Relaxed point defects in TbCuW2O8 (P-1)

Each is one defect in a periodic cell, named by the atoms that it adds and removes. Nearby atoms may have rearranged, and its site needn't be the most stable one. Unless it was free, the lattice is the bulk crystal's, which may come from another functional.

Tb in place of one O atom (Cu8O63Tb9W16, charge -1), loosely relaxed in r2SCAN:
96
Lattice="7.0945 -7.2313 -0.0018 -0.5415 -1.0973 -11.703 10.1492 3.1111 -5.8593" pbc="T T T"
Cu 11.339 -0.427 -17.138
O 8.054 1.449 -16.37
O 12.163 -1.988 -16.215
W 13.327 -5.323 -15.845
O 14.088 -3.909 -15.015
Tb 16.492 -4.684 -14.839
O 10.016 0.36 -14.557
O 6.036 0.654 -14.623
Tb 6.68 -1.639 -14.358
O 9.054 -2.497 -13.919
O 11.695 -1.654 -13.429
O 4.623 -1.597 -13.311
W 9.967 -0.972 -13.329
O 8.402 -5.201 -13.015
O 15.46 -5.132 -12.971
O 10.871 -4.177 -12.924
O 8.017 -0.475 -12.895
O 13.668 -2.915 -12.409
O 6.551 -2.926 -12.349
Cu 11.714 -5.77 -12.086
W 4.769 -3.129 -11.904
O 10.245 0.322 -11.879
O 10.127 -7.059 -11.837
W 11.915 -3.074 -11.795
Tb 8.588 -3.409 -11.725
O 2.855 -2.415 -11.67
W 8.072 -6.462 -11.627
W 8.027 0.993 -11.563
Cu 15.17 -3.501 -11.373
O 6.298 -6.7 -11.266
O 6.264 0.96 -11.222
O 12.181 -1.498 -10.662
O 4.925 -1.546 -10.602
O 4.87 -4.197 -10.405
O 11.684 -4.109 -10.352
W 10.24 -1.203 -10.4
O 8.748 -5.112 -10.291
O 8.309 -0.474 -10.287
O 8.738 2.191 -10.295
O 1.289 -0.612 -10.179
Cu 6.754 -4.851 -10.107
W 3.093 -1.224 -10.012
O 9.677 -2.644 -9.503
O 10.885 0.271 -9.3
O 3.787 0.26 -9.155
Tb 6.264 -0.385 -9.112
O 6.894 -2.707 -8.757
O 13.864 -2.731 -8.756
O 2.94 -2.525 -8.836
Tb 10.497 -4.844 -8.594
Tb 10.364 2.281 -8.632
O 12.98 -5.455 -8.455
Tb 3.601 -4.823 -8.546
O 6.043 -5.473 -8.351
W 13.67 -4.026 -7.589
W 6.727 -3.955 -7.498
O 8.497 -4.574 -7.382
O 15.439 -4.65 -7.402
O 7.99 -7.252 -7.309
O 7.864 -0.094 -7.299
O 5.201 -0.988 -7.205
O 12.097 -1.03 -7.209
O 4.885 -3.597 -7.024
O 11.812 -3.635 -7.048
O 10.384 -6.039 -6.361
O 10.274 1.139 -6.379
Cu 1.623 -1.562 -6.335
Cu 8.569 -1.617 -6.175
W 8.626 -6.157 -5.961
O 13.899 -2.848 -5.96
W 8.518 1.016 -5.978
O 6.959 -2.778 -5.936
W 11.96 -2.042 -5.752
O 6.527 1.806 -5.754
O 6.647 -5.367 -5.742
W 4.957 -1.989 -5.747
O 3.201 -2.092 -5.395
Cu 4.884 0.676 -5.44
O 10.207 -2.139 -5.271
O 8.695 -4.589 -4.658
O 1.303 0.032 -4.533
O 8.357 -0.048 -4.532
O 5.622 -0.871 -4.441
O 5.108 -3.551 -4.318
O 12.106 -3.569 -4.266
W 6.848 -4.215 -4.089
O 7.565 -2.774 -3.265
Tb 10.035 -3.488 -3.19
Tb 3.012 -3.437 -3.196
O 10.753 -5.742 -2.97
O 6.625 -5.456 -2.868
O 2.774 -1.278 -2.678
W 3.402 0.177 -1.808
O 4.659 -3.244 -1.418
O 8.635 -6.773 -1.332
Cu 5.48 -4.876 -0.732

Tb in place of one O atom (Cu8O63Tb9W16, charge +2, atomic moments summing to 0.9 μB), loosely relaxed in r2SCAN:
96
Lattice="7.0945 -7.2313 -0.0018 -0.5415 -1.0973 -11.703 10.1492 3.1111 -5.8593" pbc="T T T"
Cu 11.386 -0.425 -17.205
O 8.08 1.493 -16.4
O 12.152 -1.969 -16.168
W 13.346 -5.31 -15.852
O 14.111 -3.9 -15.012
Tb 16.471 -4.64 -14.848
O 10.034 0.313 -14.666
O 6.08 0.653 -14.639
Tb 6.705 -1.64 -14.396
O 9.107 -2.475 -13.947
O 11.676 -1.629 -13.353
W 9.974 -0.905 -13.391
O 4.685 -1.521 -13.276
O 8.309 -5.199 -12.988
O 15.442 -5.229 -13.018
O 10.787 -4.165 -12.857
O 8.085 -0.58 -12.82
O 13.619 -3.016 -12.393
O 6.548 -2.912 -12.312
Cu 11.722 -5.748 -12.071
W 4.765 -3.122 -11.871
O 10.244 0.256 -11.86
O 10.154 -7.041 -11.832
W 11.898 -3.09 -11.764
W 8.121 -6.479 -11.7
Tb 8.632 -3.326 -11.725
O 2.877 -2.391 -11.672
W 8.032 0.993 -11.553
O 6.322 -6.584 -11.394
Cu 15.211 -3.52 -11.42
O 6.274 0.934 -11.227
O 12.103 -1.549 -10.593
O 4.89 -1.523 -10.534
O 8.666 -5.154 -10.385
O 4.783 -4.188 -10.42
O 11.662 -4.147 -10.341
O 8.742 2.171 -10.305
Cu 6.65 -4.913 -10.19
W 10.191 -1.169 -10.244
O 1.245 -0.658 -10.234
O 8.308 -0.479 -10.223
W 3.081 -1.18 -9.984
O 9.69 -2.677 -9.433
O 10.896 0.298 -9.257
O 3.63 0.27 -9.096
Tb 6.306 -0.384 -9.048
O 6.895 -2.718 -8.779
O 2.902 -2.485 -8.822
O 13.858 -2.729 -8.739
Tb 10.345 2.313 -8.61
Tb 3.579 -4.835 -8.517
Tb 10.511 -4.776 -8.494
O 6.031 -5.469 -8.369
O 12.933 -5.461 -8.431
W 13.653 -4.034 -7.574
W 6.72 -3.953 -7.515
O 15.433 -4.65 -7.422
O 8.476 -4.603 -7.39
O 7.96 -7.292 -7.295
O 7.872 -0.096 -7.281
O 5.168 -1.003 -7.214
O 12.152 -0.989 -7.189
O 4.876 -3.618 -7.023
O 11.808 -3.61 -7.029
O 10.288 1.156 -6.402
O 10.367 -6.049 -6.343
Cu 1.637 -1.574 -6.331
Cu 8.575 -1.62 -6.163
W 8.608 -6.182 -5.958
O 13.906 -2.832 -5.962
W 8.539 1.033 -5.977
O 6.956 -2.792 -5.947
O 6.54 1.82 -5.756
O 6.639 -5.38 -5.734
W 4.948 -1.999 -5.747
W 11.993 -2.01 -5.733
Cu 4.902 0.673 -5.469
O 3.194 -2.126 -5.376
O 10.23 -2.126 -5.28
O 8.693 -4.596 -4.655
O 1.293 0.032 -4.512
O 8.395 -0.022 -4.526
O 5.623 -0.876 -4.448
O 5.116 -3.553 -4.32
O 12.125 -3.553 -4.252
W 6.86 -4.202 -4.098
Tb 10.055 -3.444 -3.264
O 7.593 -2.761 -3.283
Tb 3.054 -3.446 -3.207
O 10.706 -5.734 -2.95
O 6.608 -5.411 -2.821
O 2.848 -1.25 -2.696
W 3.487 0.165 -1.812
O 4.753 -3.196 -1.426
O 1.572 0.437 -1.295
Cu 5.509 -5.085 -1.133

Tb in place of one O atom (Cu8O63Tb9W16, charge +4, atomic moments summing to 0.9 μB), loosely relaxed in r2SCAN:
96
Lattice="7.0945 -7.2313 -0.0018 -0.5415 -1.0973 -11.703 10.1492 3.1111 -5.8593" pbc="T T T"
Cu 11.314 -0.458 -17.017
O 8.067 1.485 -16.502
O 12.099 -2.078 -16.16
O 10.211 0.39 -15.036
O 13.973 -4.11 -14.903
O 6.01 0.549 -14.802
Tb 13.65 -1.778 -14.387
O 8.67 -1.665 -13.809
W 9.94 -0.479 -13.535
O 11.148 -4.188 -13.259
O 11.467 -1.48 -13.343
O 4.626 -1.535 -13.193
O 8.434 1.168 -13.187
Tb 13.28 -5.279 -13.061
O 8.475 -5.135 -13.026
O 13.367 -3.09 -12.275
O 6.531 -2.956 -12.209
O 10.162 -6.985 -11.777
W 4.781 -3.147 -11.779
W 11.474 -3.067 -11.843
O 10.149 0.224 -11.725
W 8.239 -6.156 -11.588
O 2.791 -2.379 -11.533
O 9.724 -2.429 -11.429
O 6.47 -6.352 -11.202
Cu 8.03 -3.501 -11.155
Cu 14.931 -3.358 -11.197
O 6.518 0.768 -11.181
W 8.424 1.077 -11.223
Cu 11.722 -6.224 -10.985
O 11.505 -4.286 -10.543
O 4.853 -1.581 -10.486
O 11.877 -1.579 -10.486
O 4.583 -4.214 -10.361
O 8.864 -5.062 -10.246
O 15.896 -4.755 -10.208
O 8.331 -0.558 -10.131
O 1.301 -0.496 -10.12
W 2.997 -1.236 -9.931
W 10.134 -1.205 -9.823
Tb 6.332 -7.664 -9.163
O 3.765 0.242 -9.145
Tb 6.28 -0.52 -9.022
O 10.706 0.281 -9.019
O 13.909 -2.77 -8.911
O 6.854 -2.867 -8.83
O 13.024 -5.469 -8.583
O 9.902 -2.459 -8.625
O 2.819 -2.434 -8.627
O 5.893 -5.561 -8.42
Tb 10.45 -4.842 -8.42
W 13.696 -4.044 -7.718
W 6.665 -4.122 -7.606
O 8.397 -4.778 -7.436
O 15.437 -4.718 -7.443
O 7.913 -0.207 -7.359
O 7.851 -7.48 -7.276
O 5.135 -1.087 -7.207
O 12.183 -1.055 -7.22
O 11.898 -3.678 -7.086
O 4.82 -3.747 -7.023
Cu 2 -1.681 -6.773
O 10.3 -6.187 -6.411
O 10.302 1.084 -6.382
Cu 8.568 -1.774 -6.273
W 8.542 0.921 -6.054
W 8.537 -6.35 -5.965
O 6.91 -2.913 -6.008
O 13.954 -2.899 -6.002
O 6.508 1.671 -5.877
W 4.945 -2.154 -5.793
W 11.96 -2.067 -5.779
O 6.612 -5.502 -5.738
Cu 4.854 0.574 -5.541
O 3.183 -2.293 -5.385
O 10.206 -2.187 -5.33
O 8.72 -4.713 -4.746
O 8.278 -0.068 -4.594
O 5.545 -1.001 -4.473
O 1.307 -0.116 -4.522
W 13.857 -4.338 -4.417
O 12.108 -3.663 -4.396
O 5.148 -3.659 -4.291
W 6.904 -4.301 -4.149
Tb 10.035 -3.591 -3.306
O 7.708 -2.855 -3.346
Tb 3.131 -3.434 -3.183
O 10.692 -5.792 -2.93
O 6.756 -5.52 -2.9
Tb 7.047 -0.777 -2.806
O 2.729 -1.263 -2.561
Tb 0.315 -0.6 -2.529
W 3.419 0.176 -1.713
O 4.689 -3.14 -1.431
O 8.695 -6.69 -1.125
Cu 5.398 -4.734 -0.445

Tb in place of one O atom (Cu8O63Tb9W16, charge -2, atomic moments summing to 0.9 μB), loosely relaxed in r2SCAN:
96
Lattice="7.0945 -7.2313 -0.0018 -0.5415 -1.0973 -11.703 10.1492 3.1111 -5.8593" pbc="T T T"
Cu 11.298 -0.397 -17.036
O 8.062 1.475 -16.383
O 12.18 -1.975 -16.239
W 13.328 -5.294 -15.856
O 14.062 -3.888 -15.02
Tb 16.55 -4.855 -14.756
O 6.052 0.669 -14.641
O 10.133 0.396 -14.391
Tb 6.782 -1.608 -14.299
O 8.974 -2.527 -13.799
O 11.727 -1.754 -13.499
O 4.673 -1.562 -13.28
W 10.016 -1.033 -13.064
O 8.401 -5.215 -12.99
O 15.353 -5.076 -12.951
O 10.934 -4.264 -13.014
O 7.98 -0.456 -12.804
O 13.699 -2.883 -12.418
O 6.524 -2.947 -12.286
Cu 11.766 -5.798 -12.11
W 4.744 -3.146 -11.886
W 11.926 -3.114 -11.89
O 3.068 0.14 -11.836
O 10.041 0.535 -11.774
W 8.109 -6.508 -11.669
O 2.865 -2.433 -11.652
Tb 8.608 -3.378 -11.629
W 7.999 1.043 -11.535
O 6.305 -6.663 -11.402
Cu 15.131 -3.469 -11.318
O 6.23 0.895 -11.136
O 4.915 -1.559 -10.552
O 12.193 -1.604 -10.634
W 10.281 -1.149 -10.568
O 4.828 -4.224 -10.433
O 11.628 -4.163 -10.443
O 8.706 -5.211 -10.294
O 1.277 -0.702 -10.215
O 8.317 -0.43 -10.218
O 8.67 2.251 -10.229
Cu 6.679 -5.057 -10.127
W 3.103 -1.187 -9.993
O 9.609 -2.661 -9.648
O 10.976 0.287 -9.321
Tb 6.347 -0.396 -9.118
O 3.677 0.289 -9.129
O 6.872 -2.735 -8.795
O 13.875 -2.748 -8.752
O 2.961 -2.491 -8.819
Tb 10.447 -4.712 -8.653
Tb 10.362 2.23 -8.66
O 12.951 -5.464 -8.464
Tb 3.581 -4.815 -8.529
O 6.029 -5.49 -8.326
W 13.656 -4.053 -7.593
W 6.708 -3.966 -7.524
O 15.437 -4.661 -7.406
O 8.496 -4.544 -7.369
O 8.001 -7.228 -7.28
O 7.875 -0.099 -7.275
O 5.209 -0.974 -7.227
O 12.125 -1.021 -7.217
O 11.801 -3.621 -7.069
O 4.884 -3.579 -7.035
O 10.285 1.148 -6.375
O 10.382 -6.022 -6.338
Cu 1.579 -1.623 -6.348
Cu 8.585 -1.628 -6.191
O 6.955 -2.771 -5.955
O 13.898 -2.846 -5.975
W 8.527 1.025 -5.964
W 8.627 -6.128 -5.945
W 4.967 -1.962 -5.761
W 11.975 -2.027 -5.761
O 6.535 1.813 -5.767
O 6.644 -5.35 -5.728
O 3.201 -2.082 -5.448
Cu 4.89 0.692 -5.443
O 10.217 -2.112 -5.275
O 8.694 -4.562 -4.63
O 5.634 -0.854 -4.452
O 8.375 -0.027 -4.515
O 1.299 0.054 -4.522
O 12.098 -3.567 -4.292
O 5.103 -3.53 -4.339
W 6.849 -4.178 -4.094
O 7.549 -2.736 -3.269
Tb 3.005 -3.461 -3.231
Tb 10.029 -3.395 -3.155
O 10.752 -5.742 -2.982
O 6.586 -5.38 -2.825
O 2.891 -1.273 -2.735
W 3.457 0.169 -1.836
O 4.703 -3.226 -1.442
O 1.578 0.41 -1.375
Cu 5.517 -4.993 -1.037

Tb in place of one Cu atom (Cu7O64Tb9W16, charge +2), loosely relaxed in r2SCAN:
96
Lattice="7.0945 -7.2313 -0.0018 -0.5415 -1.0973 -11.703 10.1492 3.1111 -5.8593" pbc="T T T"
Cu 11.297 -0.461 -17.142
O 8.028 1.519 -16.406
O 12.047 -2.014 -16.143
W 13.279 -5.348 -15.837
O 14.008 -3.933 -14.969
O 10.057 0.345 -14.617
O 6.023 0.597 -14.647
O 9.205 -2.376 -14.388
Tb 13.669 -1.755 -14.364
Tb 6.652 -1.731 -14.395
W 9.882 -0.984 -13.483
O 4.6 -1.583 -13.296
O 11.656 -1.593 -13.265
O 11.155 -4.316 -13.195
O 15.412 -5.233 -13.034
O 8.051 -0.632 -12.907
O 8.416 -4.979 -12.755
O 6.438 -3.002 -12.276
O 13.554 -3.061 -12.217
Cu 11.828 -5.868 -12.117
W 11.79 -3.201 -11.888
O 10.198 -7.028 -11.803
W 4.662 -3.173 -11.847
O 10.112 0.189 -11.767
O 9.865 -2.359 -11.72
W 8.238 -6.31 -11.567
O 2.797 -2.388 -11.628
W 8.106 0.959 -11.601
Cu 15.202 -3.584 -11.325
O 6.475 -6.342 -11.189
O 6.349 0.842 -11.205
Tb 8.052 -3.21 -10.828
O 4.879 -1.579 -10.54
O 11.901 -1.551 -10.535
O 4.608 -4.214 -10.407
O 11.508 -4.189 -10.426
O 8.238 -0.743 -10.278
O 8.744 2.045 -10.26
O 8.795 -5.207 -10.152
O 1.286 -0.647 -10.163
W 10.155 -1.076 -10.039
W 3.067 -1.216 -9.945
Tb 6.324 -7.702 -9.064
O 9.75 -2.533 -9.065
O 3.736 0.213 -9.074
Tb 6.218 -0.341 -9.036
O 10.682 0.279 -9.031
O 6.893 -2.847 -8.844
O 13.833 -2.707 -8.789
O 2.895 -2.513 -8.78
O 12.936 -5.414 -8.471
Tb 10.514 -4.838 -8.464
Tb 10.343 2.488 -8.479
O 5.996 -5.505 -8.419
W 13.65 -3.982 -7.597
W 6.665 -4.081 -7.542
O 8.441 -4.664 -7.366
O 15.404 -4.623 -7.413
O 7.934 -7.363 -7.283
O 7.841 -0.08 -7.326
O 5.165 -1.061 -7.201
O 12.117 -1.012 -7.203
O 4.85 -3.68 -7.031
O 11.809 -3.624 -7.039
O 10.24 1.196 -6.362
O 10.354 -6.129 -6.345
Cu 1.568 -1.686 -6.275
Cu 8.5 -1.645 -6.229
W 8.591 -6.253 -5.965
O 6.912 -2.856 -5.956
O 13.879 -2.828 -5.961
W 8.475 1.034 -5.988
O 6.615 -5.443 -5.757
O 6.504 1.809 -5.771
W 4.943 -2.065 -5.74
W 11.908 -2.032 -5.748
Cu 4.906 0.615 -5.474
O 10.15 -2.176 -5.352
O 3.18 -2.205 -5.349
O 8.684 -4.651 -4.671
O 8.273 -0.02 -4.559
O 1.259 -0.042 -4.518
O 5.59 -0.943 -4.431
O 5.107 -3.62 -4.313
O 12.065 -3.607 -4.321
W 6.865 -4.264 -4.111
Tb 3.094 -3.471 -3.198
Tb 10.018 -3.476 -3.226
O 7.58 -2.849 -3.233
O 10.635 -5.778 -2.929
O 6.669 -5.534 -2.911
O 2.674 -1.269 -2.596
W 3.408 0.153 -1.757
O 4.635 -3.224 -1.446
O 8.645 -6.659 -1.192
Cu 5.362 -4.813 -0.383

Tb in place of one Cu atom (Cu7O64Tb9W16, charge +1, atomic moments summing to 0.9 μB), loosely relaxed in r2SCAN:
96
Lattice="7.0945 -7.2313 -0.0018 -0.5415 -1.0973 -11.703 10.1492 3.1111 -5.8593" pbc="T T T"
Cu 11.297 -0.466 -17.135
O 8.015 1.508 -16.393
O 12.037 -2.024 -16.144
W 13.267 -5.347 -15.83
O 13.997 -3.933 -14.964
O 10.063 0.348 -14.631
O 6.013 0.597 -14.638
O 9.224 -2.372 -14.394
Tb 6.625 -1.725 -14.381
Tb 13.678 -1.744 -14.387
W 9.891 -0.978 -13.491
O 4.574 -1.63 -13.312
O 11.669 -1.577 -13.27
O 11.192 -4.3 -13.192
O 15.415 -5.235 -13.042
O 8.056 -0.633 -12.915
O 8.486 -4.931 -12.738
O 6.435 -3.011 -12.312
O 13.573 -3.04 -12.22
Cu 11.806 -5.874 -12.103
W 4.663 -3.179 -11.876
W 11.811 -3.182 -11.884
O 10.186 -7.041 -11.8
O 10.116 0.198 -11.779
O 9.885 -2.348 -11.727
O 2.794 -2.399 -11.63
W 8.111 0.961 -11.605
W 8.212 -6.295 -11.52
Cu 15.209 -3.59 -11.331
O 6.352 0.85 -11.22
O 6.444 -6.398 -11.145
Tb 8.074 -3.26 -10.881
O 4.897 -1.59 -10.559
O 11.908 -1.535 -10.536
O 4.607 -4.215 -10.421
O 11.54 -4.175 -10.424
O 8.24 -0.736 -10.29
O 8.746 2.049 -10.264
O 8.821 -5.146 -10.095
O 1.308 -0.605 -10.128
W 3.078 -1.223 -9.966
W 10.148 -1.08 -10.043
Tb 6.327 -7.697 -9.075
O 9.761 -2.522 -9.058
Tb 6.2 -0.349 -9.056
O 3.802 0.211 -9.099
O 10.667 0.281 -9.034
O 6.905 -2.854 -8.86
O 13.829 -2.709 -8.782
O 2.902 -2.521 -8.797
O 12.954 -5.417 -8.475
Tb 10.503 -4.869 -8.492
Tb 10.358 2.49 -8.467
O 5.996 -5.504 -8.414
W 6.674 -4.074 -7.554
W 13.645 -3.984 -7.591
O 15.404 -4.623 -7.402
O 7.927 -7.353 -7.275
O 8.445 -4.656 -7.348
O 7.834 -0.077 -7.324
O 5.172 -1.062 -7.202
O 12.099 -1.028 -7.201
O 4.854 -3.675 -7.039
O 11.802 -3.638 -7.039
O 10.35 -6.134 -6.346
Cu 1.572 -1.679 -6.291
O 10.235 1.19 -6.346
Cu 8.491 -1.635 -6.221
W 8.589 -6.245 -5.957
O 6.911 -2.856 -5.958
O 13.868 -2.838 -5.95
W 8.467 1.032 -5.982
O 6.614 -5.44 -5.755
O 6.496 1.805 -5.764
W 4.941 -2.068 -5.746
W 11.89 -2.047 -5.745
Cu 4.899 0.616 -5.468
O 3.177 -2.2 -5.36
O 10.135 -2.178 -5.353
O 8.681 -4.651 -4.657
O 8.258 -0.022 -4.551
O 1.256 -0.038 -4.514
O 5.587 -0.946 -4.438
O 5.099 -3.618 -4.317
O 12.052 -3.613 -4.311
W 6.859 -4.26 -4.111
Tb 3.085 -3.46 -3.183
Tb 9.998 -3.502 -3.151
O 7.57 -2.844 -3.23
O 10.672 -5.765 -2.927
O 6.653 -5.533 -2.918
O 2.65 -1.291 -2.588
W 3.367 0.166 -1.757
O 4.623 -3.263 -1.449
O 8.636 -6.632 -1.233
Cu 5.365 -4.826 -0.378

Tb in place of one W atom (Cu8O64Tb9W15, charge -3), loosely relaxed in r2SCAN:
96
Lattice="7.0945 -7.2313 -0.0018 -0.5415 -1.0973 -11.703 10.1492 3.1111 -5.8593" pbc="T T T"
Cu 11.351 -0.473 -17.159
O 15.084 -5.679 -16.363
O 12.026 -2.055 -16.135
W 13.229 -5.405 -15.822
O 13.71 -4.005 -14.855
O 10.027 0.285 -14.666
O 5.97 0.502 -14.672
Tb 6.659 -1.828 -14.379
O 9.139 -2.39 -14.318
Tb 13.716 -1.775 -14.328
W 9.833 -0.96 -13.447
O 4.603 -1.582 -13.264
O 11.591 -1.607 -13.253
O 11.1 -4.286 -13.175
O 15.418 -5.206 -13.076
O 8.458 -5.127 -12.997
O 8.007 -0.594 -12.875
O 13.484 -3.09 -12.168
O 6.498 -3.05 -12.237
Cu 11.809 -5.851 -12.098
W 11.714 -3.166 -11.851
O 10.174 -6.987 -11.802
W 4.742 -3.143 -11.847
O 10.103 0.246 -11.843
W 8.224 -6.169 -11.595
O 2.761 -2.355 -11.635
O 9.772 -2.356 -11.588
W 8.143 1.036 -11.6
Cu 15.218 -3.446 -11.463
O 6.453 -6.304 -11.27
O 6.374 0.901 -11.236
Cu 7.902 -3.263 -10.704
O 11.88 -1.562 -10.55
O 4.814 -1.519 -10.612
O 4.537 -4.158 -10.392
O 11.494 -4.211 -10.414
O 8.772 2.201 -10.325
O 8.801 -5.078 -10.241
O 1.258 -0.541 -10.187
O 8.351 -0.42 -10.151
W 3.013 -1.189 -9.982
W 10.059 -1.183 -9.98
O 6.953 -2.477 -9.238
Tb 6.327 -7.616 -9.059
Tb 6.251 -0.476 -9.125
O 3.724 0.21 -9.086
O 10.776 0.265 -9.139
O 13.848 -2.706 -8.762
O 2.83 -2.493 -8.828
O 9.916 -2.432 -8.753
O 5.678 -5.691 -8.512
O 13.013 -5.415 -8.495
Tb 10.565 -4.853 -8.466
Tb 6.755 -3.998 -7.794
W 13.691 -4.012 -7.597
O 8.709 -4.802 -7.363
O 15.465 -4.615 -7.403
O 8 -7.421 -7.289
O 7.9 -0.078 -7.294
O 5.245 -1.056 -7.187
O 12.133 -1.024 -7.188
O 4.649 -3.615 -6.978
O 11.849 -3.649 -7.046
O 10.485 -6.251 -6.29
O 10.266 1.191 -6.337
Cu 1.611 -1.707 -6.179
Cu 8.41 -1.655 -6.121
W 8.697 -6.244 -6.032
W 8.498 1.045 -5.978
O 13.887 -2.844 -5.934
O 6.88 -2.841 -5.834
W 4.969 -2.152 -5.782
O 6.528 1.787 -5.816
O 6.701 -5.498 -5.733
W 11.913 -2.063 -5.749
O 10.147 -2.146 -5.376
Cu 5.011 0.492 -5.422
O 3.209 -2.18 -5.225
O 8.748 -4.659 -4.688
O 1.31 -0.026 -4.54
O 8.293 0.006 -4.527
O 11.998 -3.695 -4.396
O 5.618 -1.025 -4.364
O 5.094 -3.703 -4.27
W 6.869 -4.308 -4.182
O 7.606 -2.893 -3.259
Tb 3.061 -3.464 -3.239
Tb 9.988 -3.473 -3.241
O 6.707 -5.577 -2.954
O 10.657 -5.788 -2.909
Tb 0.257 -0.636 -2.698
O 2.682 -1.278 -2.589
W 3.378 0.152 -1.732
O 4.621 -3.177 -1.446
O 8.649 -6.693 -1.186
Cu 5.315 -4.746 -0.379

Cu in place of one O atom (Cu9O63Tb8W16, charge +1), loosely relaxed in r2SCAN:
96
Lattice="7.0945 -7.2313 -0.0018 -0.5415 -1.0973 -11.703 10.1492 3.1111 -5.8593" pbc="T T T"
Cu 11.403 -0.456 -17.196
O 8.057 1.545 -16.422
O 12.054 -2.029 -16.13
W 13.296 -5.362 -15.911
O 14.037 -3.933 -14.94
O 9.946 0.42 -14.572
O 6.052 0.619 -14.637
Tb 6.69 -1.796 -14.354
O 9.138 -2.345 -14.296
Tb 13.639 -1.67 -14.349
Cu 14.208 -5.158 -13.375
W 9.805 -0.905 -13.416
O 11.579 -1.509 -13.254
O 4.662 -1.597 -13.249
O 11.169 -4.256 -13.138
O 8.481 -5.184 -13.047
O 7.963 -0.556 -12.875
O 6.555 -3.063 -12.217
O 13.514 -2.915 -12.239
Cu 11.995 -5.818 -12.139
O 10.261 -6.997 -11.817
W 4.792 -3.187 -11.826
W 11.744 -3.087 -11.821
O 9.982 0.269 -11.761
W 8.304 -6.209 -11.604
Cu 15.245 -3.701 -11.641
O 2.841 -2.371 -11.627
O 9.8 -2.354 -11.61
W 8.013 0.95 -11.47
Cu 8.163 -3.532 -11.261
O 6.529 -6.355 -11.209
O 6.291 0.755 -10.965
O 4.903 -1.611 -10.518
O 11.849 -1.511 -10.535
O 4.58 -4.234 -10.392
O 11.606 -4.164 -10.413
O 8.937 -5.095 -10.282
O 8.72 2.188 -10.34
O 1.331 -0.56 -10.188
O 8.225 -0.736 -10.144
W 3.093 -1.206 -9.979
W 10.017 -1.199 -9.931
Tb 6.432 -7.611 -9.173
O 3.769 0.217 -9.098
O 10.651 0.261 -9.075
Tb 6.221 -0.464 -8.982
O 6.861 -2.782 -8.765
O 13.834 -2.726 -8.788
O 2.881 -2.484 -8.79
O 9.915 -2.496 -8.749
Tb 10.529 -4.824 -8.489
O 5.984 -5.485 -8.441
O 12.967 -5.44 -8.434
W 6.69 -4.057 -7.572
W 13.682 -4.006 -7.604
O 8.455 -4.692 -7.407
O 15.441 -4.658 -7.411
O 7.891 -7.373 -7.284
O 7.863 -0.108 -7.279
O 12.145 -1.003 -7.193
O 5.132 -1.04 -7.133
O 4.855 -3.668 -7.015
O 11.856 -3.647 -7.005
O 10.352 -6.144 -6.371
O 10.285 1.146 -6.343
Cu 8.53 -1.68 -6.225
Cu 1.486 -1.716 -6.142
W 8.591 -6.257 -5.986
W 8.526 1.017 -5.978
O 6.928 -2.876 -5.942
O 13.92 -2.84 -5.948
O 6.622 -5.466 -5.764
W 11.941 -2.035 -5.753
O 6.52 1.783 -5.757
W 4.947 -2.098 -5.711
Cu 4.901 0.607 -5.455
O 10.183 -2.167 -5.353
O 3.183 -2.208 -5.331
O 8.701 -4.665 -4.698
O 1.284 -0.064 -4.541
O 8.29 0.005 -4.526
O 5.604 -0.974 -4.402
O 5.109 -3.665 -4.298
O 12.102 -3.601 -4.306
W 6.869 -4.296 -4.124
O 7.586 -2.871 -3.263
Tb 3.071 -3.485 -3.211
Tb 10.038 -3.454 -3.232
O 10.718 -5.81 -2.937
O 6.7 -5.575 -2.93
O 2.727 -1.286 -2.61
Tb 0.273 -0.641 -2.611
W 3.449 0.137 -1.746
O 4.685 -3.199 -1.442
O 8.716 -6.716 -1.176
Cu 5.392 -4.771 -0.366
